Relaxed point defects in Al2Ge2O7 (C2/c)

Each is one defect in a periodic cell, named by the atoms that it adds and removes. Nearby atoms may have rearranged, and its site needn't be the most stable one. Unless it was free, the lattice is the bulk crystal's, which may come from another functional.

O in place of one Al atom (Al15Ge16O57, charge -4, atomic moments summing to 0.8 μB), loosely relaxed in r2SCAN+rVV10:
88
Lattice="-3.7121 0 -9.0862 7.1105 -7.7276 0.0064 -7.1105 -7.7276 -0.0064" pbc="T T T"
Al -1.361 -10.907 -9.004
Al -5.034 -7.158 -8.925
Al -1.521 -3.261 -8.916
Al 2.096 -7.133 -8.845
O -2.502 -12.052 -8.363
O -2.661 -4.404 -8.272
O -3.342 -14.734 -8.168
O -6.956 -10.986 -8.156
O 0.252 -10.953 -8.17
O 0.974 -8.26 -8.179
O -6.203 -8.24 -8.213
O -3.414 -7.138 -8.15
O -5.683 -5.643 -7.956
O -2.008 -9.427 -7.949
O 1.412 -5.615 -7.901
O -1.999 -1.734 -7.939
Ge -6.137 -9.69 -7.274
Ge -2.632 -5.793 -7.262
Ge -2.696 -13.353 -7.237
Ge 1.044 -9.661 -7.18
O -4.506 -10.305 -7.065
O -1.075 -6.397 -6.78
O -8.232 -6.319 -6.781
O -4.533 -2.687 -6.821
Ge -2.974 -9.66 -6.473
Ge -6.613 -5.758 -6.439
Ge 0.579 -5.878 -6.33
Ge -2.99 -1.72 -6.301
O -3.686 -13.078 -5.858
O -3.622 -5.635 -5.764
O -6.906 -9.588 -5.698
O 0.075 -9.495 -5.69
O -2.189 -10.945 -5.552
O 1.279 -7.243 -5.567
O -2.271 -3.326 -5.612
O -3.143 -8.265 -5.477
O -5.923 -7.105 -5.512
O 0.598 -12.081 -5.445
O 0.472 -4.441 -5.375
O -1.829 -0.938 -4.949
Al -0.564 -10.965 -4.769
Al -4.256 -7.129 -4.772
Al -0.663 -3.276 -4.765
Al -3.203 -12.281 -4.372
O 3.883 -8.418 -4.381
Al -6.907 -8.335 -4.377
Al -3.249 -4.396 -4.449
Al 0.451 -8.235 -4.345
O -4.245 -11.008 -3.768
O -1.469 -12.2 -3.707
O -5.149 -8.344 -3.664
O -0.845 -7.205 -3.72
O -1.609 -4.471 -3.601
O -4.267 -3.234 -3.65
O -0.296 -9.82 -3.409
O -3.921 -5.919 -3.45
O -7.62 -7.19 -3.316
O -0.195 -2.178 -3.34
O 1.757 -8.14 -3.167
O 3.595 -5.88 -3.224
Ge 2.968 -9.385 -2.866
Ge -4.349 -9.635 -2.749
Ge -0.758 -5.786 -2.747
Ge -0.77 -13.394 -2.607
O 0.848 -5.193 -2.377
O -2.78 -8.957 -2.281
O 0.801 -12.671 -2.2
Ge 2.444 -5.854 -1.951
Ge -1.202 -9.651 -1.912
O 4.41 -9.128 -1.851
Ge -4.754 -5.692 -1.888
Ge -1.059 -1.963 -1.793
O -5.23 -9.812 -1.21
O 1.983 -9.779 -1.233
O -1.636 -5.999 -1.193
O -1.652 -13.682 -1.099
O -1.295 -11.106 -0.992
O -4.738 -7.146 -0.955
O -3.842 -4.455 -1.003
O -0.408 -8.4 -0.925
O 3.102 -4.464 -0.943
O -0.996 -3.439 -0.893
O -0.337 -0.664 -0.821
O 2.393 -7.061 -0.708
Al 1.312 -8.342 -0.281
Al -2.384 -12.215 -0.183
Al -2.223 -4.446 -0.208
Al -5.787 -8.278 -0.147

O in place of one Ge atom (Al16Ge15O57, charge +2), loosely relaxed in r2SCAN+rVV10:
88
Lattice="-3.7121 0 -9.0862 7.1105 -7.7276 0.0064 -7.1105 -7.7276 -0.0064" pbc="T T T"
Al -1.426 -10.966 -8.925
Al -5.027 -7.165 -8.935
Al -1.516 -3.223 -8.852
Al 2.121 -7.169 -8.844
O -6.926 -11.056 -8.27
O 0.298 -10.904 -8.289
O -3.303 -7.051 -8.275
O -2.502 -12.103 -8.165
O -6.127 -8.301 -8.237
O 0.88 -8.176 -8.18
O -2.594 -4.368 -8.189
O -3.333 -14.847 -8.112
O -2.045 -9.468 -7.926
O -5.627 -5.652 -7.943
O 1.557 -5.625 -7.87
O -1.993 -1.715 -7.885
Ge -6.141 -9.737 -7.296
Ge -2.579 -13.52 -7.187
Ge 0.958 -9.613 -7.231
Ge -2.578 -5.796 -7.229
O -4.53 -2.491 -6.971
O -4.558 -10.378 -6.881
O -8.13 -6.476 -6.762
O -1.005 -6.451 -6.812
Ge -2.998 -9.689 -6.422
Ge -6.551 -5.788 -6.422
Ge 0.593 -5.844 -6.386
Ge -2.986 -1.881 -6.406
O -7.07 -9.527 -5.79
O -3.582 -5.628 -5.777
O -3.508 -13.338 -5.659
O 0.059 -9.454 -5.707
O 0.585 -12.025 -5.568
O -2.258 -3.262 -5.562
O -3.028 -8.216 -5.533
O 1.391 -7.154 -5.49
O -5.825 -7.088 -5.457
O -2.23 -10.944 -5.431
O 0.556 -4.433 -5.4
O 4.152 -8.267 -5.326
Al -4.145 -7.147 -4.755
Al -0.611 -3.304 -4.815
Al -0.536 -10.986 -4.744
Al 3.009 -7.138 -4.649
Al -3.25 -4.444 -4.455
Al -6.696 -8.359 -4.431
Al -3.128 -12.185 -4.296
Al 0.458 -8.3 -4.332
O -4.381 -3.317 -3.771
O -1.418 -12.273 -3.669
O -5.047 -8.386 -3.654
O -1.623 -4.447 -3.676
O -4.279 -11.137 -3.548
O 2.093 -8.303 -3.512
O -7.815 -7.417 -3.452
O -0.444 -7.032 -3.536
O -0.151 -2.183 -3.458
O -0.199 -9.802 -3.39
O -3.784 -5.967 -3.427
O 3.553 -6.021 -3.33
Ge -0.734 -13.583 -2.69
Ge -4.264 -9.65 -2.689
Ge 2.827 -9.698 -2.712
Ge -0.876 -5.656 -2.647
O 0.84 -12.886 -2.33
O -2.687 -8.951 -2.342
O 4.398 -9.241 -2.052
Ge -1.024 -1.858 -1.986
Ge -1.14 -9.65 -1.889
Ge -4.693 -5.788 -1.907
O 0.149 -4.389 -1.712
O 2.512 -5.853 -1.55
O -5.165 -9.841 -1.157
O 1.927 -9.752 -1.168
O -1.822 -6.036 -1.192
O -1.59 -13.75 -1.134
O -0.942 -3.555 -1.114
O -1.193 -11.103 -0.972
O -0.352 -8.348 -0.963
O -3.93 -4.431 -1.02
O -4.688 -7.191 -0.914
O 3.139 -4.759 -0.938
O 2.675 -6.945 -0.794
O -0.348 -0.753 -0.81
Al -2.184 -12.272 -0.177
Al -5.762 -8.301 -0.152
Al 1.277 -8.322 -0.194
Al -2.315 -4.523 -0.197

O in place of one Ge atom (Al16Ge15O57, charge -2), loosely relaxed in r2SCAN+rVV10:
88
Lattice="-3.7121 0 -9.0862 7.1105 -7.7276 0.0064 -7.1105 -7.7276 -0.0064" pbc="T T T"
Al -1.412 -3.232 -8.985
Al -1.493 -10.927 -8.933
Al -5.075 -7.143 -8.877
Al 2.05 -7.079 -8.913
O -3.394 -14.805 -8.17
O -2.554 -12.084 -8.218
O 0.169 -10.931 -8.183
O -6.154 -8.298 -8.164
O 0.921 -8.197 -8.178
O -3.42 -7.069 -8.108
O -2.473 -4.333 -8.131
O -6.938 -11.047 -8.031
O 1.452 -5.568 -7.956
O -2.094 -9.425 -7.944
O -5.728 -5.64 -7.912
O -2.012 -1.716 -7.946
Ge -2.618 -13.499 -7.246
Ge -6.135 -9.724 -7.188
Ge 0.98 -9.644 -7.244
Ge -2.551 -5.788 -7.214
O -4.537 -2.592 -6.94
O -4.532 -10.315 -6.789
O -0.98 -6.492 -6.834
O -8.176 -6.402 -6.684
Ge -2.959 -1.959 -6.462
Ge -2.951 -9.675 -6.385
Ge 0.603 -5.805 -6.416
Ge -6.542 -5.847 -6.332
O -3.631 -13.248 -5.818
O -7.04 -9.526 -5.663
O 0.145 -9.456 -5.681
O -3.463 -5.654 -5.681
O -2.094 -10.991 -5.557
O 4.132 -8.236 -5.549
O 1.423 -7.07 -5.455
O 0.625 -12.101 -5.435
O -2.901 -8.238 -5.442
O -5.722 -7.163 -5.448
O 0.496 -4.451 -5.365
O -2.252 -3.238 -5.436
Al -0.464 -10.961 -4.691
Al 3.155 -7.086 -4.699
Al -0.593 -3.298 -4.705
Al -4.078 -7.244 -4.633
Al -3.05 -12.217 -4.401
Al -6.577 -8.435 -4.28
Al 0.506 -8.258 -4.333
Al -3.189 -4.499 -4.326
O -4.299 -11.13 -3.902
O 2.186 -8.337 -3.651
O -4.331 -3.368 -3.654
O -4.936 -8.533 -3.576
O -7.754 -7.372 -3.637
O -0.638 -7.146 -3.636
O -1.426 -12.013 -3.546
O 4.115 -6.12 -3.549
O -1.536 -4.5 -3.55
O -3.849 -5.982 -3.351
O -0.096 -9.77 -3.343
O -0.163 -2.221 -3.324
Ge -1.142 -13.652 -2.839
Ge 2.861 -9.66 -2.701
Ge -4.218 -10.023 -2.565
Ge -0.756 -5.789 -2.585
O 0.61 -13.045 -2.347
O -2.682 -9.127 -2.338
O 4.446 -9.082 -2.245
O 1.778 -6.355 -2.054
Ge -4.893 -5.768 -1.893
Ge -1.09 -9.682 -1.847
O 0.8 -5.243 -1.831
Ge -1.082 -1.993 -1.825
O -3.736 -11.566 -1.255
O -1.738 -13.669 -1.159
O -5.392 -9.786 -1.211
O 1.934 -9.702 -1.174
O -1.808 -6.029 -1.159
O -4.032 -4.428 -1.01
O -0.389 -8.287 -0.95
O -1.17 -3.458 -0.909
O -0.436 -0.641 -0.88
O -4.721 -7.125 -0.824
O 2.254 -6.861 -0.81
O -1.012 -10.982 -0.715
Al -2.311 -12.099 -0.299
Al -5.854 -8.287 -0.214
Al 1.241 -8.227 -0.183
Al -2.389 -4.497 -0.204

O in place of one Ge atom (Al16Ge15O57, charge -4), loosely relaxed in r2SCAN+rVV10:
88
Lattice="-3.7121 0 -9.0862 7.1105 -7.7276 0.0064 -7.1105 -7.7276 -0.0064" pbc="T T T"
Al -1.475 -10.929 -8.907
Al 1.724 -7.17 -8.948
Al -4.934 -7.132 -8.891
O -3.459 -14.645 -8.413
O -2.566 -4.367 -8.345
O -2.584 -11.991 -8.154
O 0.197 -10.947 -8.192
O -6.062 -8.275 -8.232
O -3.294 -7.054 -8.11
O -6.894 -11.131 -7.965
O -2.182 -1.563 -7.95
O -2.054 -9.435 -7.911
O -5.694 -5.639 -7.923
O 1.374 -5.617 -7.95
O 1.732 -8.418 -7.692
Ge -2.709 -13.5 -7.335
Ge -6.173 -9.726 -7.282
Ge -2.553 -5.692 -7.232
Ge 1.093 -9.869 -7.078
O -4.556 -10.231 -6.759
O -8.221 -6.401 -6.831
O -4.527 -2.989 -6.671
O -1.017 -6.288 -6.64
Ge -3.059 -1.967 -6.526
Ge -2.965 -9.644 -6.389
Ge -6.613 -5.836 -6.396
Ge 0.616 -5.661 -6.363
O -3.64 -13.25 -5.839
O -7.066 -9.442 -5.745
O -3.512 -5.6 -5.719
O 0.133 -9.458 -5.627
O 0.502 -12.069 -5.518
O -2.122 -10.954 -5.543
O 3.934 -8.322 -5.477
O -5.744 -7.105 -5.495
O -2.238 -3.237 -5.525
O -2.903 -8.203 -5.432
O 1.336 -6.95 -5.349
O 0.583 -4.347 -5.253
Al -0.615 -3.21 -4.785
Al -0.527 -10.937 -4.658
Al -4.095 -7.174 -4.689
Al 3.064 -7.062 -4.678
Al -3.091 -12.192 -4.403
Al -6.619 -8.366 -4.352
Al -3.212 -4.432 -4.374
Al 0.419 -8.188 -4.312
O -4.233 -10.981 -3.923
O -7.798 -7.247 -3.783
O -4.402 -3.353 -3.683
O -1.46 -12.024 -3.562
O -4.975 -8.439 -3.613
O -0.702 -7.096 -3.557
O -1.576 -4.418 -3.573
O 2.059 -8.247 -3.548
O 4.006 -6.079 -3.535
O -3.868 -5.938 -3.384
O -0.207 -2.132 -3.418
O -0.182 -9.732 -3.319
Ge -1.183 -13.629 -2.809
Ge 2.792 -9.631 -2.746
Ge -4.236 -9.871 -2.582
Ge -0.659 -5.64 -2.622
O 4.432 -9.11 -2.51
O 0.6 -13.041 -2.355
O -2.705 -9.016 -2.232
O 0.864 -5.006 -2.101
Ge -4.918 -5.831 -1.911
Ge -1.142 -1.969 -1.924
Ge -1.09 -9.59 -1.772
O -3.753 -11.604 -1.364
O -5.603 -9.924 -1.36
O -1.789 -13.605 -1.153
O 1.984 -9.749 -1.167
O -1.653 -5.968 -1.148
O -4.777 -7.303 -1.001
O -4.047 -4.534 -0.954
O -0.571 -0.581 -1.014
O -0.223 -8.27 -0.919
Al 1.668 -4.006 -0.895
O -1.219 -3.376 -0.913
O 2.552 -6.877 -0.807
O -1.087 -10.949 -0.717
Al -2.408 -12.05 -0.26
Al -6.005 -8.32 -0.262
Al -2.372 -4.517 -0.225
Al 1.532 -8.172 -0.139
O 3.554 -7.721 -0.025

O in place of one Ge atom (Al16Ge15O57, charge +1, atomic moments summing to 0.9 μB), loosely relaxed in r2SCAN+rVV10:
88
Lattice="-3.7121 0 -9.0862 7.1105 -7.7276 0.0064 -7.1105 -7.7276 -0.0064" pbc="T T T"
Al -1.428 -10.942 -8.939
Al -5.031 -7.162 -8.923
Al 2.125 -7.165 -8.851
Al -1.518 -3.302 -8.894
O 0.294 -10.893 -8.304
O -2.511 -12.089 -8.224
O -6.933 -11.047 -8.248
O -6.149 -8.284 -8.231
O -3.343 -7.057 -8.221
O -3.321 -14.843 -8.142
O 0.906 -8.17 -8.15
O -2.657 -4.331 -8.119
O -2.034 -9.448 -7.926
O -5.648 -5.643 -7.95
O 1.544 -5.623 -7.889
O -1.995 -1.746 -7.912
Ge -6.147 -9.733 -7.307
Ge -2.595 -13.493 -7.229
Ge 0.965 -9.62 -7.226
Ge -2.589 -5.79 -7.216
O -4.534 -2.514 -6.955
O -4.553 -10.351 -6.896
O -8.144 -6.437 -6.763
O -1.018 -6.43 -6.757
Ge -2.99 -9.681 -6.425
Ge -6.557 -5.774 -6.422
Ge 0.606 -5.841 -6.391
Ge -2.977 -1.897 -6.432
O -7.065 -9.522 -5.79
O -3.584 -5.629 -5.752
O -3.543 -13.304 -5.743
O 0.071 -9.441 -5.699
O 0.601 -11.997 -5.59
O -2.205 -10.95 -5.467
O -3.028 -8.222 -5.51
O 1.409 -7.138 -5.483
O -2.257 -3.255 -5.54
O 4.16 -8.269 -5.371
O -5.835 -7.072 -5.447
O 0.569 -4.426 -5.409
Al -0.602 -3.309 -4.825
Al -0.528 -10.974 -4.745
Al -4.147 -7.14 -4.746
Al 3.059 -7.109 -4.667
Al -6.687 -8.37 -4.429
Al -3.239 -4.449 -4.434
Al -3.115 -12.229 -4.319
Al 0.485 -8.287 -4.328
O -1.39 -12.264 -3.699
O -5.044 -8.389 -3.652
O -1.601 -4.46 -3.677
O -4.364 -3.324 -3.742
O -4.241 -11.13 -3.594
O 2.12 -8.306 -3.541
O -0.424 -7.034 -3.519
O -0.133 -2.204 -3.462
O -0.19 -9.792 -3.387
O -7.822 -7.469 -3.433
O -3.785 -5.969 -3.411
O 3.681 -6.05 -3.392
Ge -0.795 -13.609 -2.711
Ge -4.245 -9.665 -2.704
Ge 2.827 -9.685 -2.705
Ge -0.841 -5.652 -2.631
O 0.81 -12.936 -2.371
O -2.678 -8.938 -2.348
O 4.398 -9.253 -2.027
Ge -1.019 -1.836 -2.007
Ge -1.134 -9.644 -1.883
Ge -4.723 -5.788 -1.905
O 0.161 -4.382 -1.681
O 2.417 -5.878 -1.439
O -5.147 -9.854 -1.173
O 1.911 -9.748 -1.175
O -1.806 -6.036 -1.191
O -1.598 -13.759 -1.137
O -0.967 -3.544 -1.134
O -1.238 -11.109 -0.989
O -3.938 -4.433 -1.027
O -0.349 -8.351 -0.94
O -4.682 -7.193 -0.915
O 3.081 -4.755 -0.808
O -0.343 -0.766 -0.805
O 2.634 -7.021 -0.683
Al -2.248 -12.286 -0.208
Al -5.749 -8.322 -0.165
Al 1.303 -8.272 -0.186
Al -2.322 -4.521 -0.211

O in place of one Ge atom (Al16Ge15O57, charge -1, atomic moments summing to 0.9 μB), loosely relaxed in r2SCAN+rVV10:
88
Lattice="-3.7121 0 -9.0862 7.1105 -7.7276 0.0064 -7.1105 -7.7276 -0.0064" pbc="T T T"
Al -1.426 -3.222 -8.98
Al -1.451 -10.952 -8.918
Al -5.035 -7.134 -8.878
Al 2.051 -7.068 -8.91
O -2.519 -12.12 -8.228
O 0.207 -10.935 -8.163
O -6.118 -8.279 -8.169
O 0.913 -8.208 -8.221
O -2.497 -4.341 -8.166
O -3.402 -14.812 -8.145
O -3.371 -7.078 -8.143
O -6.946 -11.022 -8.044
O 1.419 -5.568 -7.98
O -2.085 -9.461 -7.929
O -5.647 -5.623 -7.896
O -2.026 -1.71 -7.927
Ge -2.569 -13.524 -7.236
Ge -6.134 -9.706 -7.197
Ge 0.974 -9.622 -7.234
Ge -2.568 -5.776 -7.221
O -4.547 -2.553 -6.877
O -4.541 -10.346 -6.839
O -8.118 -6.461 -6.764
O -1.004 -6.487 -6.848
Ge -2.976 -9.706 -6.381
Ge 0.569 -5.798 -6.436
Ge -2.953 -1.941 -6.429
Ge -6.522 -5.846 -6.348
O -3.552 -13.327 -5.775
O -7.023 -9.498 -5.665
O 0.058 -9.489 -5.714
O -3.467 -5.652 -5.684
O -2.168 -11.032 -5.53
O 4.141 -8.246 -5.465
O 1.344 -7.126 -5.522
O -2.219 -3.248 -5.454
O 0.593 -12.126 -5.41
O -2.927 -8.264 -5.445
O -5.713 -7.145 -5.437
O 0.525 -4.45 -5.368
Al -0.551 -11.011 -4.723
Al 3.007 -7.145 -4.746
Al -0.557 -3.27 -4.715
Al -4.071 -7.243 -4.632
Al 0.418 -8.322 -4.37
Al -3.18 -12.243 -4.336
Al -6.607 -8.375 -4.282
Al -3.136 -4.497 -4.342
O -4.331 -11.023 -3.911
O 2.088 -8.428 -3.691
O -7.775 -7.241 -3.656
O -1.491 -12.185 -3.595
O -0.66 -7.167 -3.644
O -1.482 -4.48 -3.554
O -4.285 -3.408 -3.634
O -4.975 -8.457 -3.532
O -0.211 -9.823 -3.377
O 3.524 -6.061 -3.447
O -3.731 -6.008 -3.341
O -0.203 -2.145 -3.343
Ge -0.766 -13.54 -2.7
Ge 2.85 -9.684 -2.712
Ge -4.257 -9.948 -2.555
Ge -0.75 -5.799 -2.616
O 0.834 -12.894 -2.291
O -2.725 -9.066 -2.273
O 4.413 -9.051 -2.242
O 1.764 -6.463 -2.086
Ge -4.696 -5.781 -1.851
O 0.865 -5.313 -1.865
Ge -1.13 -9.66 -1.846
Ge -1.104 -1.945 -1.83
O -3.765 -11.578 -1.258
O -1.677 -13.644 -1.186
O -5.418 -9.774 -1.193
O 1.943 -9.735 -1.167
O -1.736 -5.995 -1.148
O -0.365 -8.292 -0.968
O -3.919 -4.424 -0.979
O 2.284 -6.906 -0.892
O -1.105 -3.407 -0.905
O -0.427 -0.58 -0.92
O -1.021 -11.007 -0.775
O -4.699 -7.137 -0.791
Al -2.331 -12.083 -0.307
Al -5.864 -8.28 -0.192
Al 1.252 -8.286 -0.169
Al -2.289 -4.453 -0.164

O in place of one Ge atom (Al16Ge15O57, charge -3, atomic moments summing to 0.9 μB), loosely relaxed in r2SCAN+rVV10:
88
Lattice="-3.7121 0 -9.0862 7.1105 -7.7276 0.0064 -7.1105 -7.7276 -0.0064" pbc="T T T"
Al -1.468 -10.925 -8.913
Al -5.043 -7.107 -8.906
Al 1.955 -7.077 -8.93
O -3.395 -14.674 -8.339
O -2.519 -4.418 -8.339
O -2.552 -12.017 -8.166
O 0.208 -10.887 -8.219
O -6.134 -8.25 -8.211
O -3.374 -7.058 -8.148
O -6.909 -11.113 -7.993
O 1.385 -5.601 -7.96
O -2.066 -9.423 -7.912
O -5.724 -5.614 -7.93
O -2.093 -1.548 -7.921
O 1.438 -8.239 -7.726
Ge -2.665 -13.484 -7.278
Ge -6.203 -9.719 -7.286
Ge -2.552 -5.747 -7.237
Ge 1.087 -9.787 -7.11
O -4.562 -10.21 -6.808
O -0.997 -6.409 -6.755
O -4.496 -2.871 -6.82
O -8.21 -6.405 -6.743
Ge -2.992 -1.954 -6.511
Ge -2.982 -9.646 -6.375
Ge -6.594 -5.817 -6.381
Ge 0.604 -5.724 -6.382
O -3.636 -13.241 -5.814
O -7.062 -9.455 -5.728
O -3.49 -5.605 -5.724
O 0.166 -9.449 -5.62
O 0.547 -12.047 -5.52
O -2.115 -10.95 -5.549
O 3.916 -8.324 -5.458
O -5.744 -7.095 -5.478
O -2.238 -3.241 -5.51
O -2.91 -8.198 -5.436
O 1.356 -6.96 -5.326
O 0.53 -4.395 -5.296
Al -0.607 -3.224 -4.772
Al -0.503 -10.927 -4.679
Al -4.096 -7.179 -4.674
Al 3.079 -7.052 -4.648
Al -3.081 -12.187 -4.389
Al -6.62 -8.365 -4.35
Al -3.202 -4.437 -4.369
Al 0.437 -8.184 -4.291
O -4.267 -10.998 -3.949
O -7.807 -7.284 -3.723
O -4.411 -3.332 -3.732
O -1.438 -12.009 -3.572
O -4.979 -8.445 -3.608
O -0.705 -7.083 -3.576
O -1.572 -4.404 -3.555
O 2.069 -8.216 -3.475
O 4.015 -6.067 -3.504
O -3.857 -5.931 -3.385
O -0.196 -2.139 -3.404
O -0.182 -9.726 -3.327
Ge -1.15 -13.609 -2.816
Ge 2.779 -9.653 -2.736
Ge -4.264 -9.894 -2.606
Ge -0.667 -5.642 -2.617
O 0.622 -13.031 -2.365
O 4.424 -9.176 -2.415
O -2.744 -9.036 -2.265
O 0.868 -5.069 -2.054
Ge -4.893 -5.805 -1.908
Ge -1.098 -1.97 -1.894
Ge -1.15 -9.637 -1.823
O -3.771 -11.648 -1.379
O -5.594 -9.927 -1.351
O -1.734 -13.58 -1.152
O 1.899 -9.753 -1.176
O -1.7 -5.947 -1.166
O -0.359 -8.27 -0.958
O -4.746 -7.262 -0.976
O -4.027 -4.481 -0.98
O -0.519 -0.592 -0.954
Al 1.647 -4.004 -0.884
O -1.138 -3.379 -0.883
O -1.079 -10.954 -0.726
O 2.553 -7.041 -0.561
O 3.671 -7.808 -0.376
Al -2.414 -12.031 -0.258
Al -5.922 -8.335 -0.246
Al 1.251 -8.284 -0.152
Al -2.353 -4.472 -0.227

O in place of one Ge atom (Al16Ge15O57, charge +3, atomic moments summing to 0.8 μB), loosely relaxed in r2SCAN+rVV10:
88
Lattice="-3.7121 0 -9.0862 7.1105 -7.7276 0.0064 -7.1105 -7.7276 -0.0064" pbc="T T T"
Al -1.413 -10.977 -8.926
Al -5.018 -7.2 -8.918
Al 2.137 -7.155 -8.767
Al -1.526 -3.206 -8.828
O -6.929 -11.066 -8.278
O 0.311 -10.923 -8.288
O -3.296 -7.067 -8.279
O -2.61 -4.396 -8.251
O -2.481 -12.144 -8.189
O -6.142 -8.309 -8.228
O 0.874 -8.17 -8.168
O -3.325 -14.878 -8.039
O -2.03 -9.485 -7.933
O -5.62 -5.676 -7.941
O -1.996 -1.712 -7.857
O 1.565 -5.611 -7.849
Ge -6.125 -9.758 -7.314
Ge -2.564 -13.524 -7.16
Ge 0.964 -9.62 -7.242
Ge -2.581 -5.795 -7.243
O -4.541 -10.406 -6.931
O -4.52 -2.465 -6.942
O -1.002 -6.425 -6.825
O -8.126 -6.476 -6.683
Ge -2.995 -9.702 -6.439
Ge -6.539 -5.772 -6.417
Ge 0.588 -5.83 -6.367
Ge -2.98 -1.863 -6.37
O -7.036 -9.539 -5.8
O -3.569 -5.624 -5.775
O 0.039 -9.46 -5.732
O -3.521 -13.351 -5.647
O 0.612 -12.005 -5.58
O -2.232 -3.265 -5.566
O -3.044 -8.233 -5.547
O 1.379 -7.156 -5.484
O -2.241 -10.962 -5.445
O -5.814 -7.053 -5.419
O 0.563 -4.433 -5.359
O 4.169 -8.299 -5.217
Al -0.541 -10.985 -4.778
Al -0.597 -3.289 -4.786
Al -4.113 -7.139 -4.749
Al 2.988 -7.135 -4.639
Al -6.622 -8.376 -4.491
Al -3.234 -4.423 -4.468
Al 0.44 -8.329 -4.36
Al -3.153 -12.182 -4.301
O -4.374 -3.31 -3.789
O -1.421 -12.304 -3.719
O -5.035 -8.367 -3.628
O -0.557 -7.106 -3.606
O -1.61 -4.429 -3.645
O -4.293 -11.126 -3.549
O 2.054 -8.289 -3.498
O -0.19 -2.109 -3.453
O -0.199 -9.833 -3.404
O -7.816 -7.414 -3.392
O -3.702 -5.981 -3.408
O 3.546 -6.026 -3.311
Ge -4.26 -9.652 -2.668
Ge 2.794 -9.695 -2.726
Ge -1.03 -5.775 -2.696
Ge -0.724 -13.477 -2.631
O 0.903 -12.909 -2.443
O -2.681 -8.956 -2.326
Ge -1.111 -1.158 -2.306
O 4.368 -9.301 -2.011
Ge -1.136 -9.676 -1.902
Ge -4.655 -5.803 -1.907
O 0.069 -4.394 -1.711
O 2.526 -5.875 -1.561
O 1.917 -9.777 -1.176
O -1.852 -6.086 -1.178
O -1.582 -13.773 -1.115
O -1.206 -11.179 -1.057
O -5.158 -9.831 -1.136
O -0.354 -8.383 -0.958
O 3.147 -4.781 -0.955
O -3.916 -4.432 -1.036
O -0.809 -3.669 -0.996
O -4.709 -7.176 -0.884
O 2.699 -6.971 -0.815
O -0.363 -0.681 -0.81
Al -2.203 -12.28 -0.165
Al 1.285 -8.339 -0.199
Al -2.328 -4.548 -0.184
Al -5.772 -8.309 -0.136

Al in place of one O atom (Al17Ge16O55, charge +1), loosely relaxed in r2SCAN+rVV10:
88
Lattice="-3.7121 0 -9.0862 7.1105 -7.7276 0.0064 -7.1105 -7.7276 -0.0064" pbc="T T T"
Al -1.713 -3.31 -9.022
Al 2.16 -7.103 -8.921
Al -1.353 -10.968 -8.837
Al -5.039 -7.207 -8.847
O -3.279 -14.732 -8.28
O -7.239 -11.077 -8.255
O -2.841 -4.418 -8.314
O -6.213 -8.281 -8.174
O -2.666 -12.043 -8.095
O 0.293 -10.956 -8.095
O -3.352 -7.171 -8.105
O 1.051 -8.087 -8.039
O -2.22 -1.769 -8.025
O -1.809 -9.434 -7.865
O -5.534 -5.621 -7.872
O -5.424 -13.029 -7.844
Al -4.319 -11.291 -7.744
Ge -6.215 -9.826 -7.31
Ge -2.63 -5.779 -7.279
Ge -2.512 -13.613 -7.16
Ge 0.957 -9.586 -7.166
O -0.932 -6.276 -7.129
O -8.006 -6.365 -6.867
O -4.601 -2.536 -6.713
Ge -2.933 -9.734 -6.359
Ge 0.559 -5.716 -6.414
Ge -3.006 -1.869 -6.445
Ge -6.417 -5.787 -6.344
O -3.549 -13.234 -5.769
O -7.143 -9.453 -5.764
O 4.107 -8.035 -5.675
O -3.425 -5.641 -5.697
O 0.1 -9.486 -5.612
O -5.675 -7.143 -5.492
O 0.537 -4.299 -5.458
O -2.292 -3.154 -5.45
O -2.026 -11.045 -5.41
O -2.843 -8.292 -5.359
O 1.267 -7.015 -5.433
O 0.675 -12.179 -5.256
Al 2.954 -7.097 -4.771
Al -4.02 -7.191 -4.715
Al -0.614 -3.211 -4.746
Al -0.446 -11.022 -4.618
Al -6.662 -8.329 -4.421
Al -3.198 -4.432 -4.364
Al -3.044 -12.17 -4.337
Al 0.374 -8.304 -4.299
O -4.282 -11.078 -3.814
O 2.076 -8.347 -3.657
O -7.781 -7.17 -3.715
O -5.004 -8.383 -3.626
O -0.82 -7.288 -3.575
O -1.534 -4.48 -3.642
O -4.315 -3.388 -3.545
O -1.466 -12.169 -3.406
O -3.776 -5.964 -3.371
O 3.405 -5.998 -3.427
O -0.209 -2.083 -3.397
O -0.121 -9.883 -3.24
Ge -4.312 -9.744 -2.726
Ge 2.802 -9.641 -2.656
Ge -0.811 -5.804 -2.697
Ge -0.728 -13.577 -2.614
O 0.813 -5.186 -2.464
O 4.391 -8.969 -2.312
O -2.723 -9.337 -2.084
O 0.803 -12.947 -2.011
Ge 2.351 -5.868 -1.993
Ge -1.143 -1.905 -1.902
Ge -4.652 -5.812 -1.829
Ge -1.075 -9.766 -1.746
O -5.361 -9.871 -1.29
O -1.781 -13.71 -1.136
O 1.906 -9.874 -1.132
O -1.625 -5.995 -1.125
O 3.029 -4.488 -1.117
O -4.598 -7.302 -0.97
O 2.379 -7.253 -0.978
O -0.392 -0.564 -0.987
O -1.156 -3.33 -0.941
O -0.35 -8.454 -0.825
O -3.914 -4.552 -0.795
O -1.109 -11.115 -0.526
Al -2.542 -12.215 -0.266
Al -5.812 -8.324 -0.293
Al 1.342 -8.337 -0.105
Al -2.19 -4.471 -0.136
